Relaxed surfaces of MgSc3H6 (R-3m)

Miller indices refer to the conventional cell with roughly a = 3.3 Å, c = 32.8 Å. A slab's termination, or an adsorbate's site, needn't be the most stable one. Unless it was free, the lattice is the bulk crystal's, which may come from another functional.

A (0001) slab (6 H, 1 Mg and 3 Sc atoms), relaxed in r2SCAN with the first 5 atoms held:
10
Lattice="3.3464 0 0 -1.6732 2.8981 0 0 0 23.716" pbc="T T F"
H 0 1.932 10.167
Sc 1.673 0.966 10.869
H 0 0 11.572
H 1.673 0.966 12.938
Sc 0 0 13.584
H 0 0 7.276
Sc 0 1.932 8.192
H 1.673 0.966 8.782
H 0 1.932 14.356
Mg 0 1.932 16.317
